Relaxed structures: Pn-3m SiC2N4(100) on Fd-3m Ge(100)

2 cells of SiC2N4(100) on 5 of Ge(100), with [01-1] along [01-3]; the film is strained by −4.7% and −4.7% in the plane and +1.7% along its normal. The learned potential PET-MAD placed the film on the substrate, for up to three pairs of terminations. DFT then relaxed up to 6 Å on each side of the interface, with the rest of the substrate held and the rest of the film rigid, and the same atoms of each slab alone.

The interface (24 C, 80 Ge, 10 H, 48 N and 12 Si atoms), relaxed in r2SCAN+rVV10:
174
Lattice="4.0008 8.0016 0 -8.0016 4.0008 0 0 0 56" pbc="T T F"
H -2.807 2.016 7.354
H -1.188 2.007 7.359
H -6.807 6.016 7.354
H -5.189 6.008 7.359
H -2.807 6.016 7.354
H -1.188 6.008 7.359
H 1.194 6.016 7.354
H 2.812 6.008 7.359
H -2.807 10.017 7.354
H -1.188 10.009 7.359
Ge -3.996 2.009 8.298
Ge 0.005 2.009 8.298
Ge -3.996 6.01 8.298
Ge 0.005 6.01 8.298
Ge -3.996 10.011 8.298
Ge 0.003 0.008 9.676
Ge -3.997 4.009 9.676
Ge 0.003 4.009 9.676
Ge -3.997 8.01 9.676
Ge 0.003 8.01 9.676
Ge -5.998 4.005 11.085
Ge -1.997 4.005 11.085
Ge 2.004 4.005 11.085
Ge -1.997 8.006 11.085
Ge 2.004 8.006 11.085
Ge -1.999 2.005 12.506
Ge -6 6.005 12.506
Ge -1.999 6.005 12.506
Ge 2.001 6.005 12.506
Ge -2 10.006 12.506
Ge -4.001 2 13.922
Ge 0 2 13.922
Ge -4.001 6.001 13.922
Ge 0 6.001 13.922
Ge -4.001 10.002 13.922
Ge 0 0 15.337
Ge -4.001 4.001 15.337
Ge 0 4.001 15.337
Ge -4.001 8.002 15.337
Ge 0 8.002 15.337
Ge -6.001 4.001 16.752
Ge -2 4.001 16.752
Ge 2 4.001 16.752
Ge -2 8.002 16.752
Ge 2 8.002 16.752
Ge -2 2 18.166
Ge -6.001 6.001 18.166
Ge -2 6.001 18.166
Ge 2 6.001 18.166
Ge -2 10.002 18.166
Ge -4.001 2 19.581
Ge 0 2 19.581
Ge -4.001 6.001 19.581
Ge 0 6.001 19.581
Ge -4.001 10.002 19.581
Ge 0 0 20.995
Ge -4.001 4.001 20.995
Ge 0 4.001 20.995
Ge -4.001 8.002 20.995
Ge 0 8.002 20.995
Ge -6.001 4.001 22.41
Ge -2 4.001 22.41
Ge 2 4.001 22.41
Ge -2 8.002 22.41
Ge 2 8.002 22.41
Ge -2 2 23.824
Ge -6.001 6.001 23.824
Ge -2 6.001 23.824
Ge 2 6.001 23.824
Ge -2 10.002 23.824
Ge 0.001 1.948 25.213
Ge -4.001 2.095 25.24
Ge 0.002 6.06 25.23
Ge -4.011 9.888 25.245
Ge -3.998 6.024 25.262
Ge 0.035 3.993 26.539
Ge -0.089 8.115 26.623
Ge -3.989 11.893 26.576
Ge -4.012 4.08 26.723
Ge -3.985 7.934 26.807
Ge 1.967 7.993 27.922
Ge -1.889 4.098 28.019
Ge -6.062 3.912 28.083
Ge 1.902 3.898 28.151
Ge -1.975 8.142 28.251
Ge -1.346 1.993 29.137
Ge 1.323 6.023 29.224
Ge -6.856 5.856 29.412
Ge -1.209 6.069 29.401
Ge -1.52 10.145 29.773
N 2.416 6.068 30.822
C -4.483 10.54 30.843
N -2.107 2.142 30.863
N -3.314 10.99 30.881
C -2.028 3.21 31.432
Si -6.864 4.619 31.485
Si -1.687 5.886 31.716
N -1.968 4.241 32.084
N -5.306 4.424 32.132
N -3.012 6.881 32.054
N 0.064 0.957 32.749
N -0.395 6.422 32.699
C -3.976 7.244 32.677
C -4.8 3.555 32.823
N -4.982 7.641 33.213
C -1.022 0.998 33.277
C 0.368 5.844 33.447
N -4.269 2.7 33.467
N 1.918 8.996 33.854
N 1.112 5.349 34.255
Si -3.266 1.952 34.596
Si -5.644 8.271 34.633
N -2.441 3.114 35.501
N -6.308 7.001 35.526
N -0.307 9.002 35.526
N -4.442 9.116 35.501
C -2.385 4.067 36.233
C -4.386 10.068 36.233
C -6.372 6.039 36.259
C -0.371 8.039 36.259
N -2.314 4.993 36.99
N -6.461 5.088 36.997
N -0.46 7.088 36.997
N -4.314 10.994 36.99
Si -7.386 4.036 37.947
Si -1.385 6.037 37.947
N -0.437 0.986 38.885
N -0.334 5.09 38.884
N -2.437 6.987 38.885
N -2.334 11.091 38.884
C -1.387 1.051 39.625
C -5.389 3.042 39.644
C 0.612 5.042 39.644
C -3.387 7.052 39.625
N -4.428 2.986 40.383
N 1.573 4.987 40.383
N -4.33 7.109 40.374
N 1.671 9.109 40.374
Si -3.372 2.047 41.324
Si -5.373 8.049 41.324
N -2.441 3.114 42.254
N -6.308 7.001 42.278
N -0.307 9.002 42.278
N -4.442 9.116 42.254
C -2.385 4.067 42.985
C -6.372 6.039 43.011
C -0.371 8.039 43.011
C -4.386 10.068 42.985
N -2.314 4.993 43.742
N -6.461 5.088 43.749
N -0.46 7.088 43.749
N -4.314 10.994 43.742
Si -7.389 4.043 44.689
Si -1.388 6.044 44.689
N -0.297 5.104 45.574
N -2.297 11.105 45.574
N -0.392 0.969 45.701
N -2.393 6.97 45.701
C 0.503 4.299 45.946
C -1.497 10.301 45.946
N 1.353 3.481 46.258
N -0.648 9.482 46.258
C -1.271 0.989 46.505
C -3.271 6.99 46.505
N -2.099 1.051 47.38
N -4.1 7.052 47.38
Si -5.754 6.752 47.468
Si 0.248 8.752 47.468
N -6.255 5.4 48.222
N -0.253 7.401 48.222
C -5.427 4.397 48.447
C 0.574 6.398 48.447
N -4.74 3.446 48.58
N 1.262 5.446 48.58

The strained slab of Pn-3m SiC2N4(100) alone (24 C, 48 N and 12 Si atoms), relaxed in r2SCAN+rVV10:
84
Lattice="4.0008 8.0016 0 -8.0016 4.0008 0 0 0 30.72" pbc="T T F"
N 0.449 6.744 6.647
N 2.785 7.429 6.649
C 1.617 7.085 6.689
N -0.016 1.935 6.838
N -0.765 4.242 6.817
C -0.391 3.089 6.868
Si -0.098 0.381 7.539
Si -0.688 5.797 7.521
N -2.236 6.475 7.714
N -6.551 3.713 7.761
C -3.029 6.686 8.61
C -5.765 3.484 8.658
N -2.916 1.594 8.82
N 2.088 4.549 8.841
C -1.846 1.059 9.02
C 1.024 5.095 9.033
N -0.762 0.514 9.13
N -0.055 5.654 9.124
N -4.957 3.282 9.54
N -3.846 6.867 9.487
Si -3.701 2.31 10.147
Si -5.085 7.833 10.138
N -2.445 3.126 11.011
N -6.312 7.013 11.035
N -0.31 9.013 11.035
N -4.446 9.127 11.011
C -2.389 4.078 11.742
C -4.389 10.08 11.742
C -6.376 6.05 11.768
C -0.375 8.051 11.768
N -2.318 5.005 12.499
N -6.465 5.099 12.506
N -0.464 7.099 12.506
N -4.318 11.006 12.499
Si -7.39 4.048 13.457
Si -1.389 6.048 13.457
N -0.441 0.998 14.394
N -0.338 5.102 14.393
N -2.441 6.999 14.394
N -2.338 11.103 14.393
C -1.391 1.063 15.134
C -3.391 7.064 15.134
C -5.393 3.053 15.153
C 0.608 5.053 15.153
N -4.432 2.998 15.892
N 1.569 4.998 15.892
N -4.334 7.12 15.884
N 1.667 9.121 15.884
Si -3.376 2.059 16.834
Si -5.377 8.06 16.834
N -2.445 3.126 17.763
N -6.312 7.013 17.787
N -0.31 9.013 17.787
N -4.446 9.127 17.763
C -2.389 4.078 18.495
C -6.376 6.05 18.521
C -0.375 8.051 18.521
C -4.389 10.08 18.495
N -2.318 5.005 19.252
N -6.465 5.099 19.259
N -0.464 7.099 19.259
N -4.318 11.006 19.252
Si -7.393 4.055 20.198
Si -1.392 6.055 20.198
N -0.301 5.116 21.084
N -2.301 11.117 21.084
N -0.396 0.98 21.211
N -2.397 6.981 21.211
C 0.499 4.311 21.455
C -1.501 10.312 21.455
N 1.349 3.493 21.767
N -0.652 9.494 21.767
C -1.275 1.001 22.015
C -3.275 7.002 22.015
N -2.103 1.063 22.889
N -4.104 7.064 22.889
Si -5.758 6.763 22.977
Si 0.244 8.764 22.977
N -6.258 5.412 23.732
N -0.257 7.412 23.732
C -5.431 4.409 23.956
C 0.57 6.409 23.956
N -4.744 3.457 24.089
N 1.258 5.458 24.089
